Relaxed structures: I41/amd Sn(100) on I4/mcm Ta2B(101)

7 cells of Sn(100) on 6 of Ta2B(101), with [010] along [010]; the film is strained by +1.5% and −1.2% in the plane and +0.3% along its normal. The learned potential PET-MAD placed the film on the substrate, for up to three pairs of terminations. DFT then relaxed up to 6 Å on each side of the interface, with the rest of the substrate held and the rest of the film rigid, and the same atoms of each slab alone.

The interface (B42Sn56Ta84), relaxed in r2SCAN+rVV10:
182
Lattice="-3.5038 4.5821 0 -17.9767 -13.7463 0 0 0 35.84" pbc="T T F"
Ta -20.595 -9.752 6.694
Ta -15.847 -9.752 6.694
Ta -14.603 -5.17 6.694
Ta -9.855 -5.17 6.694
Ta -8.611 -0.588 6.694
Ta -3.863 -0.588 6.694
B -16.025 -12.193 7.144
B -14.781 -7.611 7.144
B -10.033 -7.611 7.144
B -8.789 -3.029 7.144
B -4.041 -3.029 7.144
B -2.796 1.553 7.144
Ta -18.274 -11.614 7.186
Ta -17.03 -7.032 7.186
Ta -12.282 -7.032 7.186
Ta -11.037 -2.45 7.186
Ta -6.289 -2.45 7.186
Ta -5.045 2.133 7.186
Ta -18.21 -9.15 8.443
Ta -13.462 -9.15 8.443
Ta -12.218 -4.568 8.443
Ta -7.47 -4.568 8.443
Ta -6.225 0.014 8.443
Ta -1.477 0.014 8.443
B -17.014 -12.982 8.64
B -15.77 -8.399 8.64
B -11.022 -8.399 8.64
B -9.778 -3.817 8.64
B -5.03 -3.817 8.64
B -3.785 0.765 8.64
Ta -15.931 -10.877 9.11
Ta -14.687 -6.294 9.11
Ta -9.939 -6.294 9.11
Ta -8.695 -1.712 9.11
Ta -3.947 -1.712 9.11
Ta -2.702 2.87 9.11
Ta -18.339 -11.645 10.295
Ta -17.095 -7.063 10.295
Ta -12.347 -7.063 10.295
Ta -11.103 -2.481 10.295
Ta -6.355 -2.481 10.295
Ta -5.111 2.101 10.295
B -17.23 -9.528 10.739
B -12.482 -9.528 10.739
B -11.238 -4.945 10.739
B -6.49 -4.946 10.739
B -5.246 -0.363 10.739
B -0.498 -0.363 10.739
Ta -19.542 -8.859 10.916
Ta -14.794 -8.859 10.916
Ta -13.55 -4.277 10.916
Ta -8.802 -4.277 10.916
Ta -7.558 0.305 10.916
Ta -2.81 0.305 10.916
Ta -15.996 -11.02 12.17
Ta -14.752 -6.438 12.17
Ta -10.004 -6.438 12.17
Ta -8.759 -1.856 12.17
Ta -4.011 -1.856 12.17
Ta -2.767 2.726 12.17
B -18.37 -10.416 12.479
B -13.622 -10.416 12.479
B -12.378 -5.834 12.479
B -7.63 -5.834 12.479
B -6.386 -1.252 12.479
B -1.637 -1.252 12.479
Ta -18.409 -12.866 12.789
Ta -17.165 -8.284 12.789
Ta -12.417 -8.284 12.789
Ta -11.173 -3.701 12.789
Ta -6.425 -3.701 12.789
Ta -5.181 0.881 12.789
Ta -19.581 -8.889 14.04
Ta -14.823 -8.891 14.033
Ta -13.579 -4.305 14.043
Ta -8.841 -4.307 14.039
Ta -7.587 0.273 14.026
Ta -2.838 0.278 14.036
B -19.575 -11.31 14.284
B -14.821 -11.319 14.264
B -13.579 -6.733 14.284
B -8.834 -6.727 14.287
B -7.583 -2.154 14.261
B -2.84 -2.15 14.28
Ta -17.22 -10.766 14.664
Ta -15.966 -6.187 14.664
Ta -11.218 -6.18 14.675
Ta -9.984 -1.601 14.661
Ta -5.228 -1.604 14.658
Ta -3.983 2.987 14.669
Ta -17.302 -8.327 15.846
Ta -6.559 -3.742 15.841
Ta -5.313 0.847 15.841
Ta -18.555 -12.891 15.866
Ta -12.55 -8.319 15.854
Ta -11.316 -3.727 15.867
B -16.241 -12.383 16.316
B -14.976 -7.826 16.309
B -10.248 -7.812 16.339
B -9.003 -3.215 16.316
B -7.736 1.343 16.295
B -3.015 1.352 16.325
Ta -19.641 -10.211 16.514
Ta -14.89 -10.248 16.478
Ta -13.648 -5.646 16.51
Ta -8.899 -5.623 16.522
Ta -7.652 -1.077 16.466
Ta -2.906 -1.06 16.503
B -17.253 -13.152 17.746
B -15.988 -8.626 17.723
B -11.266 -8.577 17.748
B -8.745 0.548 17.709
B -4.034 0.584 17.731
Ta -17.258 -10.817 17.841
Ta -16.052 -6.267 17.775
Ta -11.278 -6.197 17.825
B -10.01 -3.974 17.75
Ta -5.298 -1.681 17.763
Ta -10.02 -1.639 17.832
Ta -4.05 2.962 17.804
Ta -13.681 -8.161 18.326
Ta -18.43 -8.015 18.321
Ta -12.466 -3.404 18.349
Ta -7.673 -3.395 18.309
Ta -6.443 1.005 18.308
Ta -1.747 1.181 18.341
Sn -13.735 -5.706 19.598
Sn -2.983 -1.145 19.635
Sn -16.074 -8.366 20.148
Sn -8.326 -5.725 20.087
Sn -5.332 -3.809 20.118
Sn -18.976 -10.382 20.17
Sn -4.037 1.506 20.342
Sn -11.297 -7.68 20.376
Sn -6.243 -0.849 20.437
Sn -0.199 0.107 20.442
Sn -13.493 -10.009 20.474
Sn -10.992 -4.45 20.525
Sn -16.113 -11.525 20.609
Sn -8.878 -2.338 20.594
Sn -7.935 -5.623 23.118
Sn -2.904 -1.651 23.076
Sn -19.176 -10.592 23.161
Sn -16.603 -8.63 23.206
Sn -14.037 -6.7 23.159
Sn -5.361 -3.698 23.185
Sn -12.981 -9.547 23.288
Sn -10.46 -7.518 23.263
Sn -11.64 -4.8 23.321
Sn -6.392 -0.879 23.301
Sn -0.283 0.225 23.331
Sn -3.868 1.234 23.274
Sn -15.558 -11.491 23.376
Sn -9.041 -2.84 23.389
Sn -16.223 -11.947 26.211
Sn -18.627 -10.155 26.213
Sn -13.655 -9.983 26.211
Sn -16.059 -8.191 26.213
Sn -11.087 -8.02 26.211
Sn -13.491 -6.227 26.213
Sn -8.519 -6.056 26.211
Sn -10.923 -4.264 26.213
Sn -5.951 -4.092 26.211
Sn -8.355 -2.3 26.213
Sn -3.383 -2.128 26.211
Sn -5.787 -0.336 26.213
Sn -0.815 -0.164 26.211
Sn -3.219 1.628 26.213
Sn -15.71 -11.548 29.129
Sn -19.173 -10.565 29.126
Sn -13.142 -9.585 29.129
Sn -16.605 -8.602 29.126
Sn -10.574 -7.621 29.129
Sn -14.037 -6.638 29.126
Sn -8.005 -5.657 29.129
Sn -11.469 -4.674 29.126
Sn -5.437 -3.693 29.129
Sn -8.901 -2.71 29.126
Sn -2.869 -1.73 29.129
Sn -6.333 -0.747 29.126
Sn -0.301 0.234 29.129
Sn -3.765 1.217 29.126

The strained slab of I41/amd Sn(100) alone (Sn56), relaxed in r2SCAN+rVV10:
56
Lattice="-3.5038 4.5821 0 -17.9767 -13.7463 0 0 0 22.4" pbc="T T F"
Sn -15.734 -11.599 6.757
Sn -19.179 -10.605 6.755
Sn -13.165 -9.636 6.757
Sn -16.611 -8.64 6.756
Sn -10.597 -7.672 6.758
Sn -14.043 -6.676 6.755
Sn -8.03 -5.708 6.758
Sn -11.475 -4.713 6.755
Sn -5.462 -3.744 6.758
Sn -8.907 -2.749 6.756
Sn -2.893 -1.781 6.757
Sn -6.339 -0.785 6.755
Sn -0.325 0.183 6.758
Sn -3.771 1.179 6.756
Sn -15.79 -11.641 9.684
Sn -19.125 -10.561 9.682
Sn -13.222 -9.677 9.684
Sn -16.557 -8.597 9.682
Sn -10.653 -7.713 9.684
Sn -13.989 -6.633 9.682
Sn -8.085 -5.749 9.684
Sn -11.421 -4.67 9.682
Sn -5.517 -3.786 9.684
Sn -8.853 -2.706 9.682
Sn -2.949 -1.822 9.684
Sn -6.285 -0.742 9.682
Sn -0.381 0.142 9.684
Sn -3.717 1.221 9.682
Sn -16.25 -12 12.666
Sn -18.655 -10.208 12.668
Sn -13.682 -10.036 12.666
Sn -16.087 -8.244 12.668
Sn -11.114 -8.072 12.666
Sn -13.519 -6.28 12.668
Sn -8.546 -6.109 12.666
Sn -10.951 -4.316 12.668
Sn -5.978 -4.145 12.666
Sn -8.383 -2.353 12.668
Sn -3.41 -2.181 12.666
Sn -5.814 -0.389 12.668
Sn -0.842 -0.217 12.666
Sn -3.246 1.575 12.668
Sn -15.737 -11.601 15.584
Sn -19.201 -10.618 15.581
Sn -13.169 -9.638 15.584
Sn -16.633 -8.655 15.581
Sn -10.601 -7.674 15.584
Sn -14.065 -6.691 15.581
Sn -8.033 -5.71 15.584
Sn -11.497 -4.727 15.581
Sn -5.465 -3.746 15.584
Sn -8.928 -2.763 15.581
Sn -2.897 -1.783 15.584
Sn -6.36 -0.8 15.581
Sn -0.329 0.181 15.584
Sn -3.792 1.164 15.581
